Relaxed point defects in MgHg4S5 (I-4m2)

Each is one defect in a periodic cell, named by the atoms that it adds and removes. Nearby atoms may have rearranged, and its site needn't be the most stable one. Unless it was free, the lattice is the bulk crystal's, which may come from another functional.

One interstitial C atom (CHg36Mg9S45, charge +3, atomic moments summing to 0.6 μB), relaxed in r2SCAN+rVV10:
91
Lattice="12.4305 0 0 0 12.4305 0 6.2153 6.2153 14.5235" pbc="T T T"
Mg 8.321 0.016 0.021
Mg 12.389 0.017 0.015
Mg 8.299 8.338 0.009
Mg 12.405 8.332 0.007
S 4.137 6.204 1.188
S 4.145 2.058 1.295
S 8.3 2.117 1.263
S 12.409 2.115 1.261
S 8.262 6.238 1.263
S 12.446 6.234 1.264
S 4.133 10.386 1.301
S 8.373 10.378 1.325
S 12.333 10.378 1.318
Hg 10.351 5.766 2.506
Hg 2.005 10.662 2.643
Hg 6.256 10.659 2.636
Hg 2.043 2.109 2.727
Hg 6.239 2.098 2.741
Hg 2.133 6.232 2.721
Hg 6.141 6.228 2.717
Hg 10.355 2.165 2.768
Hg 10.354 10.439 2.948
S 2.15 8.42 4.084
S 6.132 8.416 4.081
S 2.088 4.19 4.228
S 6.198 4.189 4.227
S 2.042 12.512 4.329
S 6.255 12.5 4.333
S 10.353 12.56 4.305
S 10.365 4.179 4.381
S 10.356 8.631 4.882
Hg 8.192 3.865 5.71
Hg 12.542 3.862 5.727
Hg 4.146 4.069 5.719
Hg 7.764 7.708 5.674
Hg 12.947 7.708 5.674
Hg 4.145 8.254 5.686
Hg 4.15 12.477 5.722
Hg 8.32 12.223 5.808
Hg 12.403 12.24 5.78
C 10.357 9.543 6.359
S 8.856 10.037 7.075
S 11.857 10.055 7.065
S 4.141 6.216 7.172
S 4.131 10.353 7.207
S 8.28 6.006 7.286
S 12.435 6.01 7.29
S 8.262 14.355 7.275
S 12.438 14.351 7.282
S 4.144 14.504 7.262
Hg 10.35 6.475 8.646
Hg 10.343 14.814 8.611
Hg 6.13 6.113 8.723
Hg 14.58 6.114 8.726
Hg 6.199 14.608 8.739
Hg 14.509 14.606 8.723
Hg 5.836 10.381 9.071
Hg 14.865 10.376 9.086
Hg 10.371 10.521 9.441
S 6.253 8.222 10.191
S 14.491 8.214 10.204
S 6.26 12.499 10.241
S 14.466 12.504 10.239
S 10.37 16.749 10.185
S 10.363 12.75 10.301
S 6.226 16.579 10.291
S 14.517 16.571 10.286
S 10.38 8.27 10.359
Hg 16.6 8.271 11.731
Hg 16.581 12.486 11.72
Hg 8.367 16.575 11.71
Hg 12.389 16.576 11.701
Hg 8.226 8.231 11.823
Hg 12.536 8.228 11.847
Hg 8.307 12.488 11.822
Hg 12.432 12.5 11.823
Hg 16.59 16.574 11.782
S 16.569 6.236 13.215
S 8.293 10.366 13.191
S 12.417 10.373 13.189
S 16.57 10.377 13.171
S 16.567 14.504 13.239
S 8.256 6.182 13.268
S 12.453 6.174 13.275
S 8.265 14.568 13.264
S 12.438 14.574 13.27
Mg 10.351 6.224 14.507
Mg 10.355 10.312 14.492
Mg 6.219 10.379 14.455
Mg 14.489 10.38 14.456
Mg 10.35 14.542 14.519

One interstitial O atom (Hg36Mg9OS45, charge -2), relaxed in r2SCAN+rVV10:
91
Lattice="12.4305 0 0 0 12.4305 0 6.2153 6.2153 14.5235" pbc="T T T"
Mg 0.015 4.133 0.007
Mg 0.018 8.281 0.025
Mg 0.02 12.426 0.008
Mg 4.603 8.296 0.302
Mg 7.87 8.29 0.295
S 4.169 2.079 1.295
S 8.298 2.071 1.289
S 12.446 2.066 1.311
S 4.039 6.069 1.284
S 8.426 6.063 1.279
S 12.456 6.198 1.307
O 6.239 8.314 1.341
S 12.461 10.362 1.308
S 4.021 10.519 1.274
S 8.458 10.511 1.273
Hg 6.242 10.213 2.639
Hg 6.231 6.418 2.665
Hg 2.106 2.074 2.795
Hg 6.235 2.091 2.842
Hg 10.354 2.1 2.797
Hg 2.086 6.204 2.83
Hg 10.385 6.227 2.809
Hg 2.089 10.348 2.841
Hg 10.405 10.414 2.828
S 6.238 4.241 4.189
S 6.232 12.353 4.18
S 2.07 4.119 4.336
S 10.392 4.143 4.331
S 2.125 8.277 4.335
S 10.366 8.305 4.307
S 2.073 12.452 4.328
S 10.403 12.479 4.341
S 6.228 8.306 4.469
Hg 4.23 4.104 5.712
Hg 8.241 4.109 5.725
Hg 12.45 8.272 5.744
Hg 4.224 12.425 5.714
Hg 8.24 12.421 5.71
Hg 12.443 4.095 5.833
Hg 8.298 8.265 5.835
Hg 12.464 12.465 5.843
Hg 4.199 8.247 5.892
S 8.272 14.485 7.249
S 4.165 6.132 7.297
S 8.304 6.158 7.279
S 12.448 6.215 7.276
S 12.454 10.342 7.27
S 4.168 10.395 7.278
S 8.306 10.39 7.27
S 4.19 14.486 7.25
S 12.446 14.501 7.372
Hg 10.368 6.224 8.75
Hg 10.371 10.359 8.736
Hg 14.531 10.352 8.744
Hg 6.244 6.107 8.787
Hg 14.52 6.213 8.754
Hg 6.24 10.478 8.767
Hg 6.23 14.506 8.797
Hg 10.309 14.506 8.798
Hg 14.579 14.506 8.798
S 6.247 8.293 10.126
S 10.396 8.292 10.233
S 14.53 8.284 10.236
S 10.299 12.403 10.232
S 14.614 12.402 10.232
S 10.304 16.599 10.239
S 14.608 16.594 10.245
S 6.247 12.466 10.343
S 6.247 16.534 10.348
Hg 12.461 12.392 11.595
Hg 12.457 16.598 11.625
Hg 8.271 8.293 11.657
Hg 12.465 8.282 11.745
Hg 16.664 8.281 11.659
Hg 8.33 12.544 11.887
Hg 16.598 12.539 11.88
Hg 8.334 16.458 11.893
Hg 16.598 16.452 11.886
S 12.45 14.486 12.931
S 12.448 6.202 13.206
S 16.629 6.246 13.183
S 8.271 6.255 13.181
S 8.271 10.325 13.189
S 16.622 10.32 13.186
S 12.446 10.368 13.197
S 8.442 14.499 13.448
S 16.458 14.494 13.442
Mg 10.343 6.274 14.472
Mg 14.554 6.265 14.469
Mg 10.348 10.314 14.473
Mg 14.545 10.308 14.469

One interstitial O atom (Hg36Mg9OS45, charge +2, atomic moments summing to 1.4 μB), loosely relaxed in r2SCAN+rVV10:
91
Lattice="12.4305 0 0 0 12.4305 0 6.2153 6.2153 14.5235" pbc="T T T"
Mg 4.136 12.409 0.007
S 8.221 10.307 1.245
S 8.225 2.031 1.29
S 4.129 2.057 1.295
S 12.439 2.051 1.306
S 4.136 6.197 1.279
S 8.27 6.184 1.287
S 12.439 6.2 1.281
S 4.161 10.345 1.31
S 12.503 10.337 1.274
Hg 10.367 9.825 2.39
Hg 10.318 2.177 2.62
Hg 10.358 6.071 2.728
Hg 2.095 2.116 2.798
Hg 6.161 2.133 2.806
Hg 2.079 6.186 2.764
Hg 6.193 6.199 2.76
Hg 2.138 10.284 2.834
Hg 6.219 10.29 2.839
S 10.359 8.154 4.249
S 2.077 4.144 4.297
S 10.357 4.08 4.321
S 6.193 4.155 4.301
S 2.107 8.232 4.292
S 6.184 8.236 4.295
O 9.95 11.45 4.265
S 1.991 12.421 4.251
S 6.204 12.427 4.251
S 10.388 12.841 4.67
Hg 12.444 8.282 5.692
Hg 8.288 8.373 5.682
Hg 4.087 12.418 5.707
Hg 4.131 4.129 5.803
Hg 12.451 4.234 5.772
Hg 8.255 4.263 5.756
Hg 4.148 8.261 5.831
Hg 7.705 12.524 6.232
Hg 12.786 12.467 6.157
S 8.292 6.303 7.235
S 4.143 10.371 7.235
S 4.146 14.461 7.244
S 4.135 6.186 7.282
S 12.422 6.263 7.265
S 8.274 10.343 7.277
S 12.412 10.289 7.269
S 8.257 14.644 7.348
S 12.466 14.621 7.345
Hg 6.236 6.207 8.715
Hg 10.342 6.191 8.736
Hg 14.488 6.192 8.749
Hg 6.177 10.278 8.792
Hg 10.353 10.342 8.787
Hg 14.531 10.296 8.763
Hg 10.373 14.47 8.804
Hg 14.592 14.532 8.844
Hg 6.116 14.556 8.87
S 10.353 8.265 10.222
S 14.499 8.258 10.241
S 6.21 12.404 10.207
S 10.346 12.405 10.234
S 14.492 12.397 10.208
S 10.358 16.582 10.226
S 6.213 8.243 10.254
S 6.21 16.623 10.276
S 14.51 16.595 10.277
Hg 8.307 8.258 11.724
Hg 12.416 8.252 11.714
Hg 16.568 8.257 11.725
Hg 8.265 12.39 11.724
Hg 12.434 12.366 11.715
Hg 16.568 12.375 11.709
Hg 8.314 16.572 11.734
Hg 12.415 16.562 11.738
Hg 16.579 16.556 11.779
S 8.287 6.206 13.233
S 12.409 6.202 13.222
S 16.564 6.208 13.247
S 8.275 10.328 13.214
S 12.414 10.317 13.215
S 16.562 10.327 13.224
S 8.308 14.479 13.185
S 12.391 14.461 13.173
S 16.568 14.457 13.215
Mg 6.209 10.345 14.5
Mg 10.344 10.342 14.506
Mg 14.482 10.334 14.499
Mg 14.451 14.444 14.45
Mg 6.246 14.469 14.461
Mg 10.353 14.491 14.517
Mg 6.212 18.635 14.504
Mg 14.481 18.613 14.497

One interstitial O atom (Hg36Mg9OS45, charge -1, atomic moments summing to 0.8 μB), relaxed in r2SCAN+rVV10:
91
Lattice="12.4305 0 0 0 12.4305 0 6.2153 6.2153 14.5235" pbc="T T T"
Mg 0.016 4.137 0.006
Mg 0.019 8.282 0.017
Mg 0.02 12.43 0.005
Mg 4.58 8.314 0.269
Mg 7.887 8.315 0.27
S 4.162 2.082 1.286
S 8.305 2.079 1.284
S 12.448 2.068 1.304
S 4.077 6.101 1.285
S 8.387 6.102 1.285
S 12.451 6.204 1.309
S 12.457 10.362 1.309
S 4.058 10.51 1.303
S 8.415 10.506 1.306
O 6.232 8.348 1.394
Hg 6.229 6.337 2.671
Hg 6.234 10.226 2.677
Hg 2.097 2.083 2.791
Hg 6.232 2.074 2.795
Hg 10.365 2.092 2.791
Hg 2.079 6.217 2.826
Hg 10.387 6.228 2.818
Hg 10.417 10.384 2.847
Hg 2.064 10.357 2.853
S 6.237 4.208 4.198
S 6.24 12.333 4.171
S 2.08 4.132 4.318
S 10.392 4.142 4.315
S 2.125 8.282 4.331
S 10.36 8.295 4.319
S 2.079 12.457 4.318
S 10.401 12.469 4.325
S 6.234 8.279 4.428
Hg 4.213 4.127 5.73
Hg 8.265 4.131 5.733
Hg 4.215 12.409 5.718
Hg 8.267 12.408 5.725
Hg 12.45 4.104 5.819
Hg 12.455 8.275 5.763
Hg 12.461 12.463 5.835
Hg 4.197 8.266 5.88
Hg 8.293 8.27 5.854
S 4.205 14.483 7.228
S 8.262 14.485 7.228
S 4.175 6.155 7.292
S 8.293 6.165 7.285
S 12.449 6.211 7.275
S 12.451 10.349 7.27
S 4.181 10.389 7.282
S 8.29 10.384 7.28
S 12.448 14.505 7.349
Hg 14.53 10.35 8.744
Hg 10.369 10.35 8.743
Hg 6.236 6.12 8.811
Hg 10.37 6.218 8.75
Hg 14.522 6.213 8.755
Hg 6.236 10.464 8.807
Hg 6.231 14.501 8.797
Hg 10.308 14.502 8.769
Hg 14.586 14.504 8.767
S 6.245 8.29 10.166
S 10.387 8.284 10.234
S 14.536 8.284 10.234
S 10.304 12.41 10.221
S 14.615 12.411 10.22
S 10.312 16.584 10.231
S 14.606 16.582 10.235
S 6.246 16.529 10.344
S 6.245 12.473 10.351
Hg 12.464 12.38 11.573
Hg 12.46 16.587 11.611
Hg 8.283 8.289 11.688
Hg 12.466 8.276 11.731
Hg 16.647 8.286 11.691
Hg 8.339 12.545 11.877
Hg 16.587 12.544 11.876
Hg 8.336 16.455 11.874
Hg 16.594 16.453 11.873
S 12.451 14.471 12.947
S 8.281 6.234 13.196
S 12.45 6.192 13.197
S 16.619 6.232 13.198
S 8.28 10.339 13.201
S 16.613 10.339 13.203
S 12.447 10.368 13.186
S 8.446 14.503 13.447
S 16.455 14.502 13.445
Mg 10.359 6.273 14.468
Mg 14.539 6.267 14.47
Mg 10.363 10.323 14.468
Mg 14.53 10.323 14.469

One interstitial O atom (Hg36Mg9OS45, charge +1, atomic moments summing to 0.7 μB), loosely relaxed in r2SCAN+rVV10:
91
Lattice="12.4305 0 0 0 12.4305 0 6.2153 6.2153 14.5235" pbc="T T T"
Mg 12.418 4.129 0.002
Mg 12.426 12.431 0.024
S 4.154 2.072 1.3
S 8.255 2.066 1.284
S 12.427 2.071 1.314
S 4.142 6.208 1.289
S 8.277 6.2 1.29
S 12.427 6.207 1.287
S 8.229 10.345 1.255
S 12.433 10.343 1.298
S 4.19 10.353 1.27
Hg 10.327 2.101 2.739
Hg 2.123 10.337 2.718
Hg 10.291 10.304 2.692
Hg 2.074 2.135 2.765
Hg 6.203 2.08 2.804
Hg 2.067 6.241 2.766
Hg 6.207 6.226 2.783
Hg 10.351 6.238 2.763
Hg 6.213 10.423 2.847
S 10.337 12.412 4.199
S 2.17 12.452 4.241
S 10.333 4.143 4.256
S 2.073 4.171 4.284
S 6.216 4.155 4.29
S 2.084 8.303 4.272
S 6.229 8.298 4.263
S 10.368 8.291 4.274
S 6.277 12.47 4.334
Hg 12.479 11.919 5.367
Hg 12.403 3.968 5.664
Hg 12.447 8.077 5.734
Hg 4.165 8.247 5.731
Hg 8.297 8.267 5.734
Hg 4.158 4.19 5.754
Hg 8.29 4.218 5.756
Hg 4.214 12.368 5.8
Hg 8.401 12.384 5.813
S 12.436 6.08 7.249
S 12.442 10.215 7.199
S 4.032 14.505 7.217
S 8.252 14.517 7.217
S 4.152 6.221 7.268
S 8.269 6.234 7.273
S 4.181 10.313 7.253
S 8.26 10.325 7.256
O 11.875 13.416 7.277
S 12.434 14.785 7.647
Hg 10.375 10.477 8.63
Hg 14.491 6.336 8.712
Hg 10.368 6.359 8.691
Hg 14.51 10.353 8.655
Hg 6.117 14.505 8.662
Hg 6.203 6.208 8.779
Hg 6.215 10.36 8.795
Hg 14.801 14.515 9.123
Hg 9.768 14.603 9.179
S 6.23 8.279 10.243
S 14.514 8.337 10.234
S 10.387 8.392 10.185
S 10.353 12.43 10.247
S 6.237 12.463 10.206
S 6.237 16.54 10.214
S 14.515 12.338 10.257
S 10.343 16.728 10.287
S 14.556 16.703 10.277
Hg 8.344 8.285 11.677
Hg 12.43 8.271 11.705
Hg 16.59 8.278 11.717
Hg 12.441 12.414 11.742
Hg 16.64 12.385 11.748
Hg 12.467 16.553 11.724
Hg 8.279 12.364 11.768
Hg 8.241 16.628 11.812
Hg 16.654 16.604 11.781
S 12.419 6.222 13.198
S 16.576 6.237 13.248
S 8.276 6.267 13.248
S 8.276 10.322 13.237
S 12.415 10.345 13.209
S 16.564 10.338 13.232
S 8.282 14.492 13.198
S 12.416 14.491 13.194
S 16.56 14.487 13.201
Mg 10.364 6.221 14.518
Mg 14.48 6.214 14.504
Mg 10.358 10.353 14.519
Mg 14.481 10.35 14.509
Mg 6.207 14.491 14.502
Mg 10.351 14.49 14.506
Mg 14.485 14.478 14.501

One interstitial O atom (Hg72Mg18OS90), loosely relaxed in r2SCAN+rVV10:
181
Lattice="-12.4305 -12.4305 0 -2.0718 -10.3588 14.5235 -16.5741 8.287 0" pbc="T T T"
Mg -20.714 -8.291 0.01
Mg -16.575 -8.329 0.012
Mg -12.43 -8.295 0.002
Mg -8.296 -8.297 0.012
Mg -16.574 -4.158 0.012
Mg -28.997 -4.144 0.005
Mg -24.865 -4.144 0.012
Mg -12.441 -4.138 0.007
Mg -4.138 -0.084 0.017
Mg -16.57 -0.016 0.015
Mg -12.425 -0.004 0.011
Mg -8.289 -0.005 0.009
Mg -12.421 4.147 0.008
O -20.698 2.159 0.274
S -4.146 -2.222 1.244
S -20.721 -2.039 1.158
S -16.579 -10.417 1.283
S -12.428 -10.361 1.296
S -24.868 -6.217 1.301
S -20.729 -6.219 1.295
S -16.593 -6.243 1.283
S -12.461 -6.218 1.284
S -8.332 -6.208 1.288
S -24.859 -2.075 1.3
S -16.589 -2.085 1.299
S -12.443 -2.072 1.304
S -8.301 -2.077 1.301
S -16.568 2.072 1.295
S -12.422 2.072 1.296
S -8.288 2.068 1.296
S -16.57 6.213 1.293
S -20.737 1.7 1.882
Hg -22.717 -2.001 2.725
Hg -18.731 -2.017 2.728
Hg -18.647 -10.354 2.791
Hg -14.509 -10.359 2.783
Hg -10.352 -10.369 2.797
Hg -26.935 -6.213 2.806
Hg -22.799 -6.196 2.806
Hg -18.658 -6.203 2.796
Hg -14.537 -6.215 2.789
Hg -10.429 -6.22 2.809
Hg -14.528 -2.071 2.799
Hg -10.375 -2.073 2.808
Hg -6.201 -2.068 2.756
Hg -2.093 -2.076 2.754
Hg -14.478 2.07 2.8
Hg -10.357 2.079 2.803
Hg -6.477 -6.119 2.975
Hg -18.427 2.133 3.001
S -22.783 -4.097 4.249
S -18.671 -4.112 4.248
S -18.638 -12.442 4.272
S -14.517 -12.447 4.263
S -10.362 -12.432 4.296
S -26.93 -8.289 4.294
S -22.791 -8.278 4.287
S -18.652 -8.287 4.279
S -14.514 -8.293 4.274
S -10.37 -8.294 4.29
S -6.265 -8.312 4.338
S -14.514 -4.149 4.282
S -10.373 -4.146 4.298
S -14.493 -0.001 4.292
S -10.356 0.002 4.289
S -6.268 -4.057 4.383
S -2.036 -4.06 4.383
S -18.597 -0.054 4.354
Hg -24.832 -4.147 5.747
Hg -16.619 -4.141 5.733
Hg -20.704 -12.428 5.761
Hg -16.575 -12.44 5.778
Hg -12.454 -12.432 5.753
Hg -24.857 -8.29 5.783
Hg -20.72 -8.287 5.778
Hg -16.584 -8.289 5.773
Hg -12.45 -8.277 5.768
Hg -8.334 -8.336 5.831
Hg -20.73 -4.157 5.763
Hg -4.152 -4.171 5.804
Hg -12.457 -4.143 5.781
Hg -20.726 -0.019 5.757
Hg -16.521 -0.047 5.839
Hg -12.423 0.008 5.785
Hg -28.943 -8.248 5.859
Hg -8.368 -4.103 5.871
S -12.46 -10.356 7.245
S -16.58 -6.208 7.24
S -16.574 -14.503 7.271
S -12.43 -14.46 7.301
S -24.855 -10.359 7.273
S -20.725 -10.362 7.259
S -16.578 -10.365 7.251
S -8.314 -10.4 7.297
S -24.846 -6.207 7.256
S -20.726 -6.212 7.262
S -12.437 -6.216 7.266
S -8.305 -6.228 7.276
S -4.145 -6.242 7.273
S -20.719 -2.087 7.266
S -16.557 -2.117 7.291
S -12.434 -2.072 7.264
S -8.303 -2.026 7.311
S -16.573 2.064 7.271
Hg -18.651 -10.374 8.742
Hg -6.215 -10.364 8.742
Hg -18.647 -6.21 8.741
Hg -14.523 -6.225 8.739
Hg -18.649 -2.05 8.745
Hg -18.635 -14.505 8.767
Hg -14.515 -14.5 8.771
Hg -10.327 -14.488 8.757
Hg -26.929 -10.374 8.76
Hg -14.516 -10.366 8.755
Hg -10.413 -10.353 8.751
Hg -22.783 -10.339 8.774
Hg -22.789 -6.246 8.777
Hg -10.377 -6.225 8.767
Hg -6.225 -6.227 8.751
Hg -2.069 -6.217 8.759
Hg -14.485 -2.099 8.781
Hg -10.392 -2.061 8.784
S -18.651 -16.585 10.241
S -14.516 -16.578 10.246
S -26.942 -12.443 10.244
S -18.652 -12.429 10.248
S -10.39 -12.421 10.241
S -26.95 -8.288 10.222
S -18.625 -8.29 10.214
S -14.507 -8.29 10.237
S -6.222 -8.297 10.244
S -22.792 -4.148 10.236
S -18.623 -4.137 10.223
S -10.363 -4.148 10.247
S -22.801 -12.418 10.256
S -14.523 -12.425 10.255
S -22.79 -8.292 10.285
S -10.362 -8.294 10.253
S -14.502 -4.17 10.255
S -18.656 0.001 10.254
Hg -20.721 -16.598 11.734
Hg -16.588 -16.578 11.746
Hg -12.436 -16.58 11.726
Hg -24.876 -12.455 11.745
Hg -20.727 -12.461 11.74
Hg -29.012 -12.43 11.739
Hg -12.452 -12.44 11.745
Hg -8.304 -12.393 11.698
Hg -20.672 -8.301 11.743
Hg -16.579 -8.291 11.734
Hg -12.442 -8.294 11.735
Hg -8.284 -8.301 11.747
Hg -4.16 -8.292 11.748
Hg -12.435 -4.165 11.742
Hg -20.7 -4.106 11.691
Hg -16.581 -4.149 11.748
Hg -16.594 -12.419 11.754
Hg -24.903 -8.304 11.751
S -20.715 -18.66 13.243
S -16.578 -18.653 13.243
S -12.433 -18.644 13.234
S -29.001 -14.503 13.237
S -24.873 -14.52 13.236
S -20.708 -14.524 13.235
S -16.581 -14.503 13.238
S -12.448 -14.512 13.235
S -8.342 -14.476 13.176
S -24.892 -10.374 13.225
S -20.683 -10.376 13.215
S -12.43 -10.362 13.241
S -4.142 -10.368 13.249
S -16.57 -10.35 13.25
S -20.657 -6.186 13.17
S -16.561 -6.222 13.24
S -12.424 -6.228 13.244
S -8.282 -10.369 13.255
Mg -22.784 -6.314 14.339
Mg -22.784 -10.199 14.444
Mg -22.79 -14.529 14.5
Mg -10.373 -14.492 14.515
Mg -18.634 -6.209 14.521

One interstitial P atom (Hg36Mg9PS45, charge -3), loosely relaxed in r2SCAN+rVV10:
91
Lattice="12.4305 0 0 0 12.4305 0 6.2153 6.2153 14.5235" pbc="T T T"
Mg 8.287 4.144 0.001
Mg 4.147 4.226 0.006
Mg 4.16 8.307 0
Mg 8.232 8.309 0.018
S 4.141 2.078 1.147
S 8.252 2.065 1.246
S 8.175 6.211 1.231
S 12.542 6.201 1.224
S 12.53 10.374 1.237
S 12.432 2.068 1.251
S 4.129 6.273 1.327
S 4.172 10.345 1.324
S 8.231 10.379 1.278
Hg 10.361 6.192 2.523
Hg 10.395 10.334 2.647
Hg 6.141 1.97 2.72
Hg 10.328 2.05 2.74
Hg 2.115 2.144 2.7
Hg 2.087 10.409 2.836
Hg 6.193 6.174 2.857
Hg 2.067 6.315 2.886
Hg 6.221 10.307 2.869
S 10.441 8.226 3.895
S 10.256 4.157 4.138
S 6.101 4.043 4.197
S 2.078 4.157 4.227
S 10.462 12.406 4.181
S 2.178 12.529 4.214
S 6.252 12.419 4.278
S 6.25 8.24 4.359
S 2.063 8.37 4.365
Hg 12.318 4.226 5.578
Hg 8.21 3.929 5.674
Hg 8.327 8.05 5.737
Hg 8.433 12.227 5.665
Hg 12.524 12.576 5.726
Hg 4.111 4.183 5.808
Hg 12.36 8.428 5.763
Hg 4.182 12.407 5.804
Hg 4.155 8.282 5.898
S 12.498 6.123 7.175
P 10.274 8.307 7.236
S 8.284 14.325 7.2
S 12.446 14.648 7.207
S 7.89 5.804 7.251
S 3.968 6.207 7.322
S 4.303 10.377 7.317
S 12.739 10.656 7.28
S 4.148 14.508 7.264
S 8.221 10.458 7.38
Hg 10.352 14.547 8.634
Hg 10.13 6.299 8.713
Hg 6.259 14.458 8.711
Hg 14.473 14.541 8.722
Hg 6.016 6.114 8.833
Hg 10.535 10.343 8.792
Hg 14.676 10.464 8.812
Hg 14.299 6.366 8.852
Hg 6.309 10.225 8.949
S 10.31 16.656 10.142
S 10.444 12.466 10.186
S 14.49 16.613 10.244
S 14.487 8.39 10.342
S 6.228 12.428 10.292
S 14.608 12.545 10.323
S 6.115 16.449 10.325
S 6.234 8.163 10.378
S 10.336 8.373 10.589
Hg 8.374 12.434 11.646
Hg 12.368 16.584 11.638
Hg 12.491 12.454 11.701
Hg 8.256 16.555 11.653
Hg 16.56 8.248 11.779
Hg 16.659 12.476 11.832
Hg 16.471 16.498 11.799
Hg 12.416 8.319 11.886
Hg 8.294 8.285 11.96
S 12.449 6.156 13.247
S 8.341 14.499 13.195
S 12.415 14.547 13.203
S 8.288 6.111 13.277
S 16.571 6.176 13.276
S 16.576 10.353 13.269
S 8.282 10.455 13.281
S 12.443 10.458 13.288
S 16.581 14.502 13.38
Mg 6.224 6.213 14.515
Mg 6.222 10.353 14.516
Mg 6.297 14.508 14.52
Mg 10.377 18.592 14.505
Mg 14.494 18.635 14.522

One interstitial P atom (Hg36Mg9PS45, charge -1), loosely relaxed in r2SCAN+rVV10:
91
Lattice="12.4305 0 0 0 12.4305 0 6.2153 6.2153 14.5235" pbc="T T T"
Mg 8.237 4.113 0.011
Mg 0.003 8.287 0.007
Mg 0.018 12.392 0.015
Mg 12.432 4.055 0.144
S 4.282 1.995 1.194
S 4.157 6.197 1.25
S 4.187 10.293 1.225
S 8.203 2.005 1.263
S 8.218 6.21 1.269
S 12.478 6.212 1.288
S 8.271 10.334 1.268
S 12.378 10.336 1.31
S 12.458 1.977 1.368
Hg 2.083 10.212 2.648
Hg 10.289 1.916 2.705
Hg 2.297 2.168 2.673
Hg 10.396 6.43 2.656
Hg 6.228 6.071 2.85
Hg 2.202 6.207 2.846
Hg 6.202 10.293 2.794
Hg 10.275 10.541 2.829
Hg 6.271 2.108 2.925
S 9.803 4.212 3.981
S 2.356 12.383 4.056
S 14.133 4.103 4.151
S 6.209 8.219 4.28
S 2.048 8.297 4.301
S 10.279 8.381 4.258
S 6.294 12.359 4.285
S 5.762 4.09 4.359
S 10.569 12.497 4.405
Hg 11.515 4.197 5.587
Hg 13.053 12.991 5.635
Hg 12.346 8.811 5.686
Hg 8.412 12.295 5.727
Hg 7.787 4.257 5.796
Hg 4.152 8.174 5.793
Hg 8.243 8.224 5.847
Hg 4.269 12.331 5.838
Hg 3.318 3.886 5.991
S 4.149 6.056 7.203
S 12.451 6.713 7.16
S 8.114 14.467 7.165
S 8.326 6.166 7.324
S 4.067 10.254 7.297
S 8.308 10.315 7.314
S 12.371 10.714 7.287
S 12.902 3.75 7.437
S 4.111 14.37 7.366
P 12.618 14.133 7.713
Hg 10.259 14.099 8.318
Hg 14.474 6.297 8.616
Hg 10.661 5.994 8.684
Hg 6.193 6.144 8.739
Hg 14.306 10.142 8.731
Hg 6.171 10.359 8.713
Hg 10.434 10.18 8.858
Hg 6.218 14.575 8.876
Hg 14.709 13.997 9.179
S 10.359 16.366 10.051
S 14.66 16.492 10.119
S 10.326 8.124 10.25
S 6.19 8.257 10.214
S 14.48 8.19 10.331
S 10.268 12.325 10.292
S 6.245 12.399 10.264
S 6.229 16.592 10.347
S 14.656 12 10.585
Hg 12.502 16.51 11.396
Hg 12.38 12.436 11.643
Hg 8.259 8.259 11.707
Hg 16.593 8.3 11.725
Hg 8.467 16.595 11.657
Hg 12.352 8.275 11.799
Hg 16.512 16.643 11.803
Hg 8.286 12.37 11.864
Hg 16.844 12.358 11.991
S 12.418 6.066 13.098
S 12.426 14.521 13.117
S 8.284 6.171 13.225
S 12.4 10.342 13.236
S 8.273 14.524 13.22
S 16.563 6.238 13.299
S 8.235 10.268 13.299
S 16.564 14.508 13.279
S 16.598 10.251 13.382
Mg 10.385 14.457 14.434
Mg 10.393 18.567 14.44
Mg 10.348 10.316 14.515
Mg 14.433 14.478 14.476
Mg 14.417 18.59 14.463

One interstitial P atom (Hg36Mg9PS45, charge +1), loosely relaxed in r2SCAN+rVV10:
91
Lattice="12.4305 0 0 0 12.4305 0 6.2153 6.2153 14.5235" pbc="T T T"
Mg 12.395 4.178 0.021
Mg 12.399 8.257 0.023
Mg 12.392 12.43 0.078
S 4.217 2.142 1.174
S 8.165 2.123 1.181
S 4.222 10.288 1.179
S 8.174 10.308 1.193
S 12.384 2.115 1.299
S 12.386 10.319 1.303
S 4.034 6.215 1.376
S 8.333 6.217 1.361
S 12.393 6.217 1.374
Hg 2.104 2.322 2.559
Hg 2.108 10.13 2.564
Hg 10.18 2.158 2.663
Hg 6.19 6.242 2.716
Hg 10.19 10.329 2.678
Hg 6.164 2.025 2.809
Hg 6.168 10.437 2.808
Hg 10.368 6.251 2.948
Hg 1.974 6.229 2.953
S 2.787 12.44 3.703
S 10.459 12.46 3.956
S 6.2 4.162 4.229
S 6.197 8.301 4.239
S 10.314 4.098 4.345
S 6.479 12.442 4.29
S 2.023 4.082 4.389
S 2.016 8.363 4.396
S 10.319 8.379 4.362
Hg 13.388 12.423 5.163
Hg 4.209 4.22 5.748
Hg 8.729 12.411 5.714
Hg 12.354 4.018 5.834
Hg 8.2 4.144 5.793
Hg 4.199 8.21 5.753
Hg 8.196 8.29 5.799
Hg 4.474 12.425 5.781
Hg 12.356 8.453 5.862
P 11.709 12.408 6.82
S 12.385 6.222 7.228
S 4.119 10.352 7.189
S 8.217 10.403 7.233
S 4.114 14.507 7.179
S 8.202 14.456 7.215
S 4.113 6.214 7.306
S 8.244 6.219 7.274
S 12.331 10.528 7.734
S 12.309 14.306 7.71
Hg 10.324 6.22 8.729
Hg 6.196 6.221 8.8
Hg 14.431 6.222 8.751
Hg 6.146 10.388 8.75
Hg 6.14 14.491 8.752
Hg 14.726 10.392 8.891
Hg 14.703 14.48 8.857
Hg 9.967 10.15 9.004
Hg 9.951 14.707 8.983
S 6.196 8.314 10.239
S 6.174 12.437 10.238
S 10.207 12.435 10.177
S 6.206 16.557 10.242
S 14.489 16.591 10.241
S 14.481 8.274 10.253
S 14.544 12.443 10.331
S 10.327 8.162 10.399
S 10.333 16.695 10.381
Hg 12.303 12.438 11.527
Hg 16.562 8.262 11.746
Hg 16.568 16.599 11.74
Hg 8.184 8.269 11.831
Hg 12.472 8.34 11.834
Hg 8.234 12.432 11.766
Hg 16.621 12.439 11.829
Hg 12.478 16.518 11.81
Hg 8.209 16.601 11.83
S 12.422 6.21 13.215
S 16.561 10.342 13.235
S 12.419 10.473 13.176
S 12.42 14.4 13.179
S 16.561 14.531 13.242
S 8.24 6.218 13.321
S 16.57 6.216 13.257
S 8.249 10.377 13.253
S 8.252 14.49 13.252
Mg 10.359 6.215 14.521
Mg 14.479 6.211 14.515
Mg 10.361 10.443 14.476
Mg 14.472 10.43 14.489
Mg 10.361 14.419 14.479
Mg 14.473 14.435 14.493
